Relaxed crystal structures

TlLa5S8 (I-4), relaxed in r2SCAN:
{"group": "I-4", "cell": {"a": 8.886, "c": 8.743}, "sites": [["Tl", "2a", 0, 0, 0], ["La", "2c", 0, 0.5, 0.25], ["La", "8g", 0.1346, 0.2525, 0.6299], ["S", "8g", 0.074, 0.1842, 0.3136], ["S", "8g", 0.0778, 0.3373, 0.9476]]}

TlInS2 (I4/mcm), relaxed in PBEsol:
{"group": "I4/mcm", "cell": {"a": 7.733, "c": 6.629}, "sites": [["Tl", "4a", 0, 0, 0.25], ["In", "4b", 0, 0.5, 0.25], ["S", "8h", 0.1703, 0.6703, 0]]}

TlLu5S8 (C2/m), relaxed in r2SCAN:
{"group": "C2/m", "cell": {"a": 19.917, "b": 3.878, "c": 9.379, "beta": 104.68}, "sites": [["Tl", "2a", 0, 0, 0], ["Lu", "2d", 0, 0.5, 0.5], ["Lu", "4i", 0.3449, 0.5, 0.5545], ["Lu", "4i", 0.298, 0.5, 0.1592], ["S", "4i", 0.0791, 0.5, 0.304], ["S", "4i", 0.2711, 0, 0.3554], ["S", "4i", 0.4211, 0.5, 0.3557], ["S", "4i", 0.1695, 0.5, -0.0048]]}
